Relaxed structures from a DFT study of TiF2 adsorbed on Si/Ti-terminated C54-TiSi2(131) (axes a < b < c)

They can include metastable forms and reference structures, such as a clean host or a free molecule. Learned potentials proposed many of the starting structures, and made any amorphous part.

A slab (F2Si48Ti25), relaxed in rev-vdW-DF2 with the first 36 atoms held:
75
Lattice="11.2998 0 0 -0.3276 9.7828 0 0 0 22.5" pbc="T T F"
Ti 2.534 0.134 6.02
Si -0.004 1.211 6
Si 8.731 2.317 6.04
Ti 6.192 3.394 6.02
Si 3.653 4.472 6
Si 1.088 5.578 6.04
Ti 9.849 6.655 6.02
Si 7.311 7.733 6
Si 4.746 8.839 6.04
Si 6.667 0.95 6.576
Si 4.103 2.057 6.615
Ti 1.564 3.134 6.596
Si 10.325 4.211 6.576
Si 7.76 5.317 6.615
Ti 5.221 6.395 6.596
Si 2.682 7.472 6.576
Si 0.117 8.578 6.615
Ti 8.879 9.656 6.596
Si 4.083 0.167 8.302
Si 1.518 1.274 8.342
Ti 10.279 2.351 8.322
Si 7.74 3.428 8.302
Si 5.175 4.535 8.342
Ti 2.636 5.612 8.322
Si 0.098 6.689 8.302
Si 8.832 7.796 8.342
Ti 6.294 8.873 8.322
Si 8.189 1.013 8.918
Ti 5.651 2.09 8.898
Si 3.112 3.168 8.878
Si 0.547 4.274 8.918
Ti 9.308 5.351 8.898
Si 6.769 6.428 8.878
Si 4.204 7.535 8.918
Ti 1.666 8.612 8.898
Si 10.427 9.69 8.878
Si 0.524 2.368 10.623
Si 9.29 3.477 10.625
Si 4.17 5.652 10.621
Si 7.832 8.931 10.616
Si 5.593 0.265 10.693
Ti 3.05 1.325 10.678
Ti 6.696 4.591 10.659
Si 1.611 6.779 10.686
Ti 10.367 7.848 10.666
Si 7.214 2.152 11.213
Ti 2.093 4.299 11.196
Si 10.88 5.41 11.2
Ti 5.744 7.578 11.184
Si 3.245 8.664 11.179
Ti 9.729 1.036 11.29
Si 4.603 3.261 11.303
Si 8.264 6.558 11.271
Si 0.632 9.762 11.285
Si 8.312 4.546 12.673
Ti 7.146 0.265 12.889
Si 4.689 1.291 12.95
Ti 10.79 3.499 12.869
Si 5.597 5.747 12.939
Ti 3.134 6.797 12.884
Si 0.676 7.739 12.943
Si 1.99 2.469 12.973
Si 9.272 8.907 13.007
Ti 2.233 9.757 13.447
Si 0.067 0.97 13.459
Si 3.593 4.321 13.498
Si 1.115 5.302 13.526
Si 7.188 7.562 13.508
Si 4.76 8.631 13.52
Si 8.839 2.019 13.603
Ti 6.224 3.313 13.553
Ti 9.835 6.425 13.58
Ti 8.615 4.101 14.991
F 6.76 3.738 15.456
F 9.527 5.755 15.476

A slab (F2Si48Ti25), relaxed in rev-vdW-DF2 with the first 36 atoms held:
75
Lattice="11.2998 0 0 -0.3276 9.7828 0 0 0 22.5" pbc="T T F"
Ti 2.534 0.134 6.02
Si -0.004 1.211 6
Si 8.731 2.317 6.04
Ti 6.192 3.394 6.02
Si 3.653 4.472 6
Si 1.088 5.578 6.04
Ti 9.849 6.655 6.02
Si 7.311 7.733 6
Si 4.746 8.839 6.04
Si 6.667 0.95 6.576
Si 4.103 2.057 6.615
Ti 1.564 3.134 6.596
Si 10.325 4.211 6.576
Si 7.76 5.317 6.615
Ti 5.221 6.395 6.596
Si 2.682 7.472 6.576
Si 0.117 8.578 6.615
Ti 8.879 9.656 6.596
Si 4.083 0.167 8.302
Si 1.518 1.274 8.342
Ti 10.279 2.351 8.322
Si 7.74 3.428 8.302
Si 5.175 4.535 8.342
Ti 2.636 5.612 8.322
Si 0.098 6.689 8.302
Si 8.832 7.796 8.342
Ti 6.294 8.873 8.322
Si 8.189 1.013 8.918
Ti 5.651 2.09 8.898
Si 3.112 3.168 8.878
Si 0.547 4.274 8.918
Ti 9.308 5.351 8.898
Si 6.769 6.428 8.878
Si 4.204 7.535 8.918
Ti 1.666 8.612 8.898
Si 10.427 9.69 8.878
Si 0.522 2.374 10.612
Si 9.282 3.485 10.629
Si 4.159 5.658 10.614
Si 7.83 8.908 10.625
Si 5.591 0.269 10.695
Ti 3.046 1.329 10.682
Ti 6.704 4.592 10.677
Si 1.603 6.778 10.684
Ti 10.364 7.846 10.665
Ti 9.731 1.029 11.216
Si 7.231 2.159 11.214
Ti 2.08 4.301 11.203
Si 10.878 5.395 11.188
Ti 5.745 7.571 11.225
Si 3.24 8.666 11.174
Si 4.605 3.268 11.282
Si 8.283 6.511 11.281
Si 0.618 9.779 11.278
Si 8.369 4.492 12.831
Ti 7.129 0.285 12.896
Si 4.676 1.317 12.938
Ti 10.794 3.499 12.864
Ti 3.123 6.8 12.895
Si 0.678 7.781 12.875
Si 1.972 2.465 12.973
Si 5.623 5.753 12.967
Si 9.283 8.973 13.001
Ti 2.536 0.002 13.446
Si -0.029 1.02 13.485
Si 3.571 4.324 13.467
Si 1.089 5.331 13.517
Si 4.691 8.675 13.486
Si 8.794 2.056 13.565
Ti 6.197 3.343 13.579
Ti 9.838 6.481 13.586
Si 7.207 7.631 13.575
Ti 7.534 5.508 14.952
F 6.479 3.954 15.5
F 9.282 6.173 15.509
